Relaxed structures: Fm-3m RbCl(110) on R3m BaTiO3(11-20)

3 cells of RbCl(110) on 4 of BaTiO3(11-20), with [1-1-2] along [1-10-1]; the film is strained by −0.1% and −0.4% in the plane and +0.2% along its normal. The learned potential PET-MAD placed the film on the substrate, for up to three pairs of terminations. DFT then relaxed up to 6 Å on each side of the interface, with the rest of the substrate held and the rest of the film rigid, and the same atoms of each slab alone.

The interface (28 Ba, 24 Cl, 84 O, 24 Rb and 28 Ti atoms), relaxed in r2SCAN+rVV10:
188
Lattice="8.0031 0 0 0.0307 11.3289 0 0 0 51.2" pbc="T T F"
O 1.975 4.232 6.839
O 5.977 4.232 6.839
O 1.99 9.896 6.839
O 5.992 9.896 6.839
Ba 3.998 5.642 7.871
Ba 7.999 5.642 7.871
Ba 4.013 11.307 7.871
Ba 8.014 11.307 7.871
O 3.96 2.667 8.014
O 7.962 2.667 8.014
O 3.976 8.331 8.014
O 7.977 8.331 8.014
Ti 2.004 3.031 8.094
Ti 6.006 3.031 8.094
Ti 2.02 8.695 8.094
Ti 6.021 8.695 8.094
O 1.957 1.244 9.354
O 5.959 1.244 9.354
O 1.973 6.909 9.354
O 5.974 6.909 9.354
O 1.97 4.158 9.505
O 5.972 4.158 9.505
O 1.986 9.822 9.505
O 5.987 9.822 9.505
Ti 2.058 0.079 10.812
Ti 6.06 0.079 10.812
O 3.941 5.612 10.816
O 7.942 5.612 10.816
Ti 2.073 5.744 10.812
Ti 6.075 5.744 10.812
O 3.956 11.277 10.816
O 7.958 11.277 10.816
Ba 4.006 2.823 10.869
Ba 8.008 2.823 10.869
Ba 4.021 8.488 10.869
Ba 8.023 8.488 10.869
O 1.961 1.338 12.233
O 5.963 1.338 12.233
O 1.977 7.002 12.233
O 5.978 7.002 12.233
O 1.969 4.17 12.269
O 5.971 4.17 12.269
O 1.984 9.834 12.269
O 5.986 9.834 12.269
O 3.941 2.771 13.665
O 7.943 2.771 13.665
Ti 2.047 2.886 13.665
Ti 6.048 2.886 13.665
Ba 4.014 5.661 13.665
Ba 8.016 5.661 13.665
O 3.957 8.436 13.665
O 7.958 8.436 13.665
Ti 2.062 8.551 13.665
Ti 6.064 8.551 13.665
Ba 4.03 11.325 13.665
Ba 8.031 11.325 13.665
O 1.961 1.338 15.095
O 5.963 1.338 15.095
O 1.969 4.17 15.06
O 5.971 4.17 15.06
O 1.977 7.002 15.095
O 5.978 7.002 15.095
O 1.984 9.834 15.06
O 5.986 9.834 15.06
Ti 2.039 0.054 16.491
Ti 6.041 0.054 16.491
Ba 4.007 2.829 16.491
Ba 8.008 2.829 16.491
O 3.949 5.604 16.491
O 7.95 5.604 16.491
Ti 2.054 5.718 16.491
Ti 6.056 5.718 16.491
Ba 4.022 8.493 16.491
Ba 8.024 8.493 16.491
O 3.964 11.268 16.491
O 7.966 11.268 16.491
O 1.961 1.338 17.887
O 5.963 1.338 17.887
O 1.969 4.17 17.922
O 5.971 4.17 17.922
O 1.977 7.002 17.887
O 5.978 7.002 17.887
O 1.984 9.834 17.922
O 5.986 9.834 17.922
O 3.941 2.771 19.318
O 7.943 2.771 19.318
Ti 2.047 2.886 19.318
Ti 6.048 2.886 19.318
Ba 4.014 5.661 19.318
Ba 8.016 5.661 19.318
O 3.957 8.436 19.318
O 7.958 8.436 19.318
Ti 2.062 8.551 19.318
Ti 6.064 8.551 19.318
Ba 4.03 11.325 19.318
Ba 8.031 11.325 19.318
O 1.968 4.146 20.73
O 5.975 4.181 20.699
O 5.988 9.819 20.68
O 1.98 9.858 20.713
O 1.958 1.335 20.763
O 5.956 1.371 20.784
O 1.98 7.015 20.762
O 5.977 7.004 20.776
Ti 2.085 0.001 22.091
Ba 0.009 2.825 22.148
O 3.95 5.597 22.145
Ti 6.059 5.696 22.137
Ba 4.012 8.476 22.116
Ba 8.019 8.476 22.096
O 3.944 11.264 22.111
Ti 6.047 0.112 22.213
Ba 4.014 2.812 22.163
O 7.95 5.608 22.156
Ti 2.061 5.698 22.187
O 7.952 11.309 22.185
O 5.964 4.159 23.48
O 5.996 9.836 23.46
O 1.958 9.86 23.488
O 2.009 1.311 23.582
O 5.915 1.259 23.647
O 5.955 6.892 23.627
O 2.005 6.966 23.562
O 1.995 4.258 23.685
Ti 6.017 8.639 24.789
Ti 2.057 2.6 24.88
O 7.937 2.823 24.901
Ba 0.034 5.613 24.948
Ba 3.967 5.676 24.936
O 7.994 8.26 24.86
O 3.974 8.391 24.94
Ti 1.976 8.684 24.866
O 3.997 2.835 25.026
Ti 6.035 3.091 24.995
Ba 7.96 0.028 25.088
Ba 4.051 11.224 25.644
O 5.967 4.429 26.15
O 6.143 9.672 26.187
O 1.844 9.811 26.19
O 1.981 1.697 26.388
Cl 6.262 1.446 27.429
Cl 1.778 5.905 27.57
Rb 3.957 3.506 28.026
Rb 6.707 7.941 28.223
Rb 1.276 0.038 28.467
Cl 4 9.711 28.603
Rb 0.082 3.948 30.215
Cl 5.414 5.672 30.342
Rb 2.742 7.577 30.427
Rb 5.395 0.185 30.556
Cl 2.653 2.055 30.579
Cl 0.032 9.486 30.643
Rb 1.383 0.091 32.803
Cl 6.723 1.979 32.803
Rb 4.061 3.867 32.803
Cl 1.398 5.755 32.803
Rb 6.738 7.644 32.803
Cl 4.076 9.532 32.803
Rb 5.384 0.091 35.125
Cl 2.721 1.979 35.125
Rb 0.059 3.867 35.125
Cl 5.399 5.755 35.125
Rb 2.737 7.644 35.125
Cl 0.074 9.532 35.125
Rb 1.383 0.091 37.447
Cl 6.723 1.979 37.447
Rb 4.061 3.867 37.447
Cl 1.398 5.755 37.447
Rb 6.738 7.644 37.447
Cl 4.076 9.532 37.447
Rb 5.384 0.091 39.769
Cl 2.721 1.979 39.769
Rb 0.059 3.867 39.769
Cl 5.399 5.755 39.769
Rb 2.737 7.644 39.769
Cl 0.074 9.532 39.769
Rb 1.389 0.093 42.116
Cl 6.725 1.977 42.148
Rb 4.067 3.869 42.116
Cl 1.399 5.754 42.148
Rb 6.745 7.645 42.116
Cl 4.077 9.53 42.148
Rb 5.383 0.089 44.338
Cl 2.726 1.981 44.343
Rb 0.058 3.865 44.338
Cl 5.404 5.758 44.343
Rb 2.736 7.641 44.338
Cl 0.079 9.534 44.343

The strained slab of Fm-3m RbCl(110) alone (24 Cl and 24 Rb atoms), relaxed in r2SCAN+rVV10:
48
Lattice="8.0031 0 0 0.0307 11.3289 0 0 0 30.24" pbc="T T F"
Rb 1.381 0.103 7.085
Cl 6.721 1.986 7.057
Rb 4.055 3.87 7.086
Cl 1.396 5.761 7.056
Rb 6.735 7.651 7.084
Cl 4.074 9.538 7.056
Rb 5.383 0.097 9.282
Cl 2.72 1.988 9.282
Rb 0.056 3.874 9.284
Cl 5.396 5.763 9.278
Rb 2.735 7.65 9.278
Cl 0.073 9.541 9.276
Rb 1.379 0.098 11.644
Cl 6.72 1.986 11.644
Rb 4.057 3.874 11.644
Cl 1.395 5.762 11.644
Rb 6.735 7.65 11.644
Cl 4.072 9.538 11.644
Rb 5.381 0.098 13.966
Cl 2.718 1.986 13.966
Rb 0.056 3.874 13.966
Cl 5.396 5.762 13.966
Rb 2.733 7.65 13.966
Cl 0.071 9.538 13.966
Rb 1.379 0.098 16.288
Cl 6.72 1.986 16.288
Rb 4.057 3.874 16.288
Cl 1.395 5.762 16.288
Rb 6.735 7.65 16.288
Cl 4.072 9.538 16.288
Rb 5.381 0.098 18.61
Cl 2.718 1.986 18.61
Rb 0.056 3.874 18.61
Cl 5.396 5.762 18.61
Rb 2.733 7.65 18.61
Cl 0.071 9.538 18.61
Rb 1.385 0.1 20.957
Cl 6.721 1.984 20.989
Rb 4.063 3.876 20.957
Cl 1.396 5.76 20.989
Rb 6.741 7.652 20.957
Cl 4.074 9.537 20.989
Rb 5.38 0.096 23.18
Cl 2.723 1.988 23.184
Rb 0.055 3.872 23.18
Cl 5.401 5.764 23.184
Rb 2.733 7.648 23.18
Cl 0.075 9.54 23.184
